Relaxed structures: I4/mmm TiAl3(101) on P42/mnm NiF2(101)

3 cells of TiAl3(101) on 2 of NiF2(101), with [13-1] along [1-1-1]; the film is strained by −1.3% and −3.2% in the plane and +1.5% along its normal. The learned potential PET-MAD placed the film on the substrate, for up to three pairs of terminations. DFT then relaxed up to 6 Å on each side of the interface, with the rest of the substrate held and the rest of the film rigid, and the same atoms of each slab alone.

The interface (36 Al, 64 F, 32 Ni and 12 Ti atoms), relaxed in r2SCAN+rVV10:
144
Lattice="4.6184 5.5389 0 -4.6184 5.5389 0 0 0 48" pbc="T T F"
F 0.937 2.299 6.89
F -3.249 5.069 6.891
F 1.37 5.069 6.891
F 0.937 7.838 6.89
Ni 0.133 0.77 7.669
Ni -2.443 3.539 7.666
Ni 2.176 3.539 7.666
Ni 0.133 6.309 7.669
F -1.397 1.9 8.328
F -0.912 4.668 8.327
F 3.706 4.668 8.327
F -1.396 7.439 8.328
F 1.393 3.404 9.45
F -3.703 6.172 9.453
F 0.916 6.172 9.453
F 1.393 8.943 9.45
Ni -0.024 4.572 10.152
Ni -2.285 7.342 10.152
Ni 2.333 7.342 10.152
Ni -0.024 10.111 10.152
F -0.909 2.971 10.918
F -1.4 5.742 10.918
F 3.218 5.742 10.918
F -0.909 8.51 10.918
F 1.398 1.735 11.915
F -3.707 4.505 11.915
F 0.911 4.505 11.915
F 1.398 7.274 11.915
Ni 0 2.901 12.687
Ni -2.309 5.671 12.687
Ni 2.309 5.671 12.687
Ni 0 8.44 12.687
F -0.911 1.298 13.459
F -1.398 4.067 13.459
F 3.22 4.067 13.459
F -0.911 6.837 13.459
F 0.911 2.817 14.465
F -3.22 5.586 14.465
F 1.398 5.586 14.465
F 0.911 8.356 14.465
Ni 0 1.213 15.236
Ni -2.309 3.983 15.236
Ni 2.309 3.983 15.236
Ni 0 6.752 15.236
F -1.398 2.379 16.008
F -0.911 5.149 16.008
F 3.707 5.149 16.008
F -1.398 7.918 16.008
F 0.911 1.129 17.014
F -3.22 3.898 17.014
F 1.398 3.898 17.014
F 0.911 6.668 17.014
Ni 0 5.064 17.786
Ni -2.309 7.834 17.786
Ni 2.309 7.834 17.786
Ni 0 10.603 17.786
F -0.911 3.461 18.558
F -1.398 6.23 18.558
F 3.22 6.23 18.558
F -0.911 8.999 18.558
F 1.398 2.21 19.564
F -3.707 4.98 19.564
F 0.911 4.98 19.564
F 1.398 7.749 19.564
Ni 0 3.376 20.336
Ni -2.309 6.146 20.336
Ni 2.309 6.146 20.336
Ni 0 8.915 20.336
F -0.89 1.76 21.083
F -1.427 4.519 21.079
F 3.203 4.525 21.094
F -0.891 7.294 21.093
F 0.893 3.323 22.137
F -3.197 6.106 22.132
F 1.435 6.082 22.144
F 0.865 8.852 22.146
Ni -0.02 1.704 22.878
Ni -2.316 4.471 22.867
Ni 2.345 4.458 22.897
Ni -0.019 7.202 22.885
F -1.494 2.813 23.587
F -0.843 5.544 23.585
F 3.743 5.63 23.649
F -1.419 8.358 23.651
F 0.872 1.719 24.7
F -3.177 4.48 24.708
F 0.795 7.149 24.737
F 1.543 4.416 24.756
Ni 2.164 8.335 25.388
Ni 0.093 0.125 25.513
Ni 2.297 2.753 25.507
Ni 0.08 5.433 25.478
F -0.793 3.678 26.082
F -1.459 6.553 26.078
F -0.824 9.514 26.083
F 3.262 6.889 26.245
Al -0.688 2.543 27.569
Al -0.793 6.283 27.765
Al -0.665 9.846 27.835
Al 1.059 4.464 28.522
Al -3.562 6.205 28.525
Al 1.085 8.021 28.613
Ti -1.684 4.354 29.49
Ti 2.961 6.223 29.519
Ti -1.708 8.08 29.511
Al 0.251 2.54 30.33
Al 0.244 6.213 30.395
Al 0.263 9.911 30.398
Al 2.162 4.375 31.258
Al -2.46 6.222 31.252
Al 2.177 8.066 31.264
Al -0.52 0.694 32.151
Al -0.524 4.363 32.153
Al -0.521 8.066 32.158
Ti 1.404 2.529 33.039
Ti -3.214 4.374 33.036
Ti 1.403 6.221 33.035
Al -1.295 2.528 33.93
Al 3.324 4.374 33.93
Al -1.294 6.221 33.93
Al 0.64 4.376 34.822
Al -3.978 6.222 34.822
Al 0.64 8.068 34.822
Al -2.054 4.374 35.711
Al 2.564 6.221 35.711
Al -2.054 8.067 35.711
Ti -0.142 2.53 36.57
Ti -0.142 6.222 36.57
Ti -0.142 9.915 36.57
Al 1.775 4.375 37.465
Al -2.843 6.222 37.465
Al 1.775 8.068 37.465
Al -0.901 4.376 38.343
Al 3.717 6.222 38.343
Al -0.901 8.068 38.343
Al 1.018 2.531 39.261
Al -3.6 4.377 39.261
Al 1.018 6.223 39.261
Ti -1.694 2.531 40.123
Ti 2.924 4.377 40.123
Ti -1.694 6.223 40.123
Al 0.165 0.685 40.958
Al 0.165 4.378 40.958
Al 0.165 8.07 40.958

The strained slab of I4/mmm TiAl3(101) alone (36 Al and 12 Ti atoms), relaxed in r2SCAN+rVV10:
48
Lattice="4.6184 5.5389 0 -4.6184 5.5389 0 0 0 26.88" pbc="T T F"
Al -0.475 2.967 6.84
Al -0.475 6.66 6.84
Al -0.474 10.352 6.84
Al 1.219 4.814 7.576
Al -3.399 6.66 7.576
Al 1.219 8.506 7.576
Ti -1.576 4.814 8.472
Ti 3.042 6.66 8.472
Ti -1.576 8.506 8.472
Al 0.352 2.967 9.408
Al 0.352 6.66 9.408
Al 0.352 10.352 9.408
Al -2.343 2.967 10.262
Al 2.276 4.814 10.262
Al -2.343 6.66 10.262
Al -0.451 1.121 11.16
Al -0.451 4.814 11.16
Al -0.451 8.506 11.16
Ti 1.473 2.967 12.046
Ti -3.145 4.814 12.046
Ti 1.473 6.66 12.046
Al -1.232 2.967 12.942
Al 3.386 4.813 12.942
Al -1.232 6.659 12.942
Al 0.703 1.122 13.834
Al 0.703 4.814 13.834
Al 0.703 8.507 13.834
Al -1.992 4.813 14.723
Al 2.627 6.659 14.723
Al -1.992 8.506 14.723
Ti -0.08 2.968 15.583
Ti -0.08 6.661 15.583
Ti -0.08 10.354 15.583
Al 1.838 4.814 16.477
Al -2.781 6.66 16.477
Al 1.838 8.507 16.477
Al -0.839 1.122 17.355
Al -0.839 4.814 17.355
Al -0.839 8.507 17.355
Al 1.081 2.969 18.273
Al -3.538 4.816 18.273
Al 1.081 6.662 18.273
Ti -1.632 2.969 19.136
Ti 2.986 4.816 19.136
Ti -1.632 6.662 19.136
Al 0.228 1.124 19.97
Al 0.228 4.817 19.97
Al 0.228 8.509 19.97

The interface (36 Al, 64 F, 32 Ni and 12 Ti atoms), relaxed in r2SCAN+rVV10:
144
Lattice="4.6184 5.5389 0 -4.6184 5.5389 0 0 0 48" pbc="T T F"
F 0.937 2.299 7.006
F -3.249 5.069 7.008
F 1.37 5.069 7.008
F 0.937 7.838 7.006
Ni 0.133 0.77 7.785
Ni -2.443 3.539 7.783
Ni 2.176 3.539 7.783
Ni 0.133 6.309 7.785
F -1.397 1.9 8.444
F -0.912 4.668 8.443
F 3.706 4.668 8.443
F -1.396 7.439 8.444
F 1.393 3.404 9.567
F -3.703 6.172 9.569
F 0.916 6.172 9.569
F 1.393 8.943 9.567
Ni -0.024 4.572 10.269
Ni -2.285 7.342 10.268
Ni 2.333 7.342 10.268
Ni -0.024 10.111 10.269
F -0.909 2.971 11.034
F -1.4 5.742 11.034
F 3.218 5.742 11.034
F -0.909 8.51 11.034
F 1.398 1.735 12.031
F -3.707 4.505 12.031
F 0.911 4.505 12.031
F 1.398 7.274 12.031
Ni 0 2.901 12.803
Ni -2.309 5.671 12.803
Ni 2.309 5.671 12.803
Ni 0 8.44 12.803
F -0.911 1.298 13.575
F -1.398 4.067 13.575
F 3.22 4.067 13.575
F -0.911 6.837 13.575
F 0.911 2.817 14.581
F -3.22 5.586 14.581
F 1.398 5.586 14.581
F 0.911 8.356 14.581
Ni 0 1.213 15.353
Ni -2.309 3.983 15.353
Ni 2.309 3.983 15.353
Ni 0 6.752 15.353
F -1.398 2.379 16.125
F -0.911 5.149 16.125
F 3.707 5.149 16.125
F -1.398 7.918 16.125
F 0.911 1.129 17.13
F -3.22 3.898 17.13
F 1.398 3.898 17.13
F 0.911 6.668 17.13
Ni 0 5.064 17.902
Ni -2.309 7.834 17.902
Ni 2.309 7.834 17.902
Ni 0 10.603 17.902
F -0.911 3.461 18.674
F -1.398 6.23 18.674
F 3.22 6.23 18.674
F -0.911 8.999 18.674
F 1.398 2.21 19.68
F -3.707 4.98 19.68
F 0.911 4.98 19.68
F 1.398 7.749 19.68
Ni 0 3.376 20.452
Ni -2.309 6.146 20.452
Ni 2.309 6.146 20.452
Ni 0 8.915 20.452
F -0.932 1.791 21.229
F -1.399 4.55 21.243
F 3.232 4.556 21.245
F -0.94 7.333 21.244
F 0.93 3.304 22.238
F -3.268 6.074 22.222
F 1.364 6.059 22.244
F 0.892 8.822 22.241
Ni -0.039 1.742 23.01
Ni -2.352 4.476 23.018
Ni 2.335 4.47 23.035
Ni -0.055 7.245 23.035
F -1.448 2.902 23.828
F -0.989 5.662 23.816
F 3.644 5.73 23.83
F -1.351 8.472 23.938
F 1.021 1.665 24.73
F -3.385 4.441 24.779
F 1.378 4.395 24.792
F 0.851 7.14 24.832
Ni 0.04 0.231 25.62
Ni 0.037 5.514 25.605
Ni 2.06 8.429 25.673
Ni 2.127 2.869 25.804
F -0.942 3.951 26.308
F -1.16 1.622 26.424
F 3.341 4.404 26.626
F -1.387 6.777 26.614
Al 0.012 2.819 27.481
Al 0.165 6.697 27.794
Al 0.228 10.068 27.78
Ti 1.953 4.691 28.428
Ti -2.668 6.571 28.424
Ti 1.955 8.371 28.701
Al -0.729 4.694 29.433
Al -0.713 1.007 29.454
Al -0.743 8.403 29.58
Al 1.181 2.866 30.292
Al -3.394 4.743 30.378
Al 1.217 6.509 30.386
Al -1.518 2.863 31.26
Al 3.102 4.723 31.267
Al -1.516 6.541 31.26
Ti 0.403 1.033 32.129
Ti 0.399 4.695 32.133
Ti 0.403 8.403 32.131
Al 2.317 2.866 33.031
Al -2.305 4.712 33.043
Al 2.314 6.56 33.044
Al -0.391 2.866 33.923
Al -0.391 6.559 33.923
Al -0.391 10.252 33.923
Al 1.533 4.711 34.812
Al -3.085 6.558 34.812
Al 1.533 8.404 34.812
Ti -1.163 4.714 35.69
Ti 3.455 6.56 35.69
Ti -1.163 8.406 35.69
Al 0.749 2.866 36.566
Al -3.869 4.712 36.566
Al 0.749 6.559 36.566
Al -1.946 2.867 37.442
Al 2.672 4.713 37.442
Al -1.946 6.559 37.442
Al -0.036 1.021 38.316
Al -0.036 4.714 38.316
Al -0.036 8.407 38.316
Ti 1.888 2.869 39.216
Ti -2.73 4.715 39.216
Ti 1.888 6.561 39.216
Al -0.909 2.869 40.097
Al 3.71 4.716 40.097
Al -0.909 6.562 40.097
Al 0.814 1.023 40.85
Al 0.814 4.715 40.85
Al 0.814 8.408 40.85

The strained slab of I4/mmm TiAl3(101) alone (36 Al and 12 Ti atoms), relaxed in r2SCAN+rVV10:
48
Lattice="4.6184 5.5389 0 -4.6184 5.5389 0 0 0 26.88" pbc="T T F"
Al -0.021 2.932 6.841
Al -0.021 6.626 6.841
Al -0.021 10.318 6.841
Ti 1.842 4.779 7.642
Ti -2.776 6.625 7.643
Ti 1.842 8.472 7.643
Al -0.828 1.087 8.557
Al -0.828 4.779 8.556
Al -0.828 8.472 8.557
Al 1.076 2.933 9.453
Al -3.542 4.779 9.453
Al 1.076 6.626 9.453
Al -1.615 2.933 10.36
Al 3.003 4.779 10.36
Al -1.615 6.625 10.36
Ti 0.307 1.087 11.258
Ti 0.307 4.779 11.258
Ti 0.307 8.472 11.258
Al 2.23 2.933 12.144
Al -2.388 4.779 12.144
Al 2.23 6.626 12.144
Al -0.477 2.933 13.04
Al -0.477 6.626 13.04
Al -0.477 10.319 13.04
Al 1.447 4.778 13.928
Al -3.171 6.625 13.928
Al 1.447 8.471 13.928
Ti -1.25 4.781 14.807
Ti 3.369 6.627 14.807
Ti -1.25 8.473 14.807
Al 0.663 2.933 15.682
Al -3.956 4.779 15.682
Al 0.663 6.626 15.682
Al -2.032 2.934 16.559
Al 2.586 4.78 16.559
Al -2.032 6.627 16.559
Al -0.122 1.088 17.433
Al -0.122 4.781 17.433
Al -0.122 8.474 17.433
Ti 1.802 2.936 18.332
Ti -2.816 4.782 18.332
Ti 1.802 6.628 18.332
Al -0.995 2.936 19.214
Al 3.623 4.783 19.214
Al -0.995 6.629 19.214
Al 0.728 1.09 19.967
Al 0.728 4.782 19.967
Al 0.728 8.475 19.967
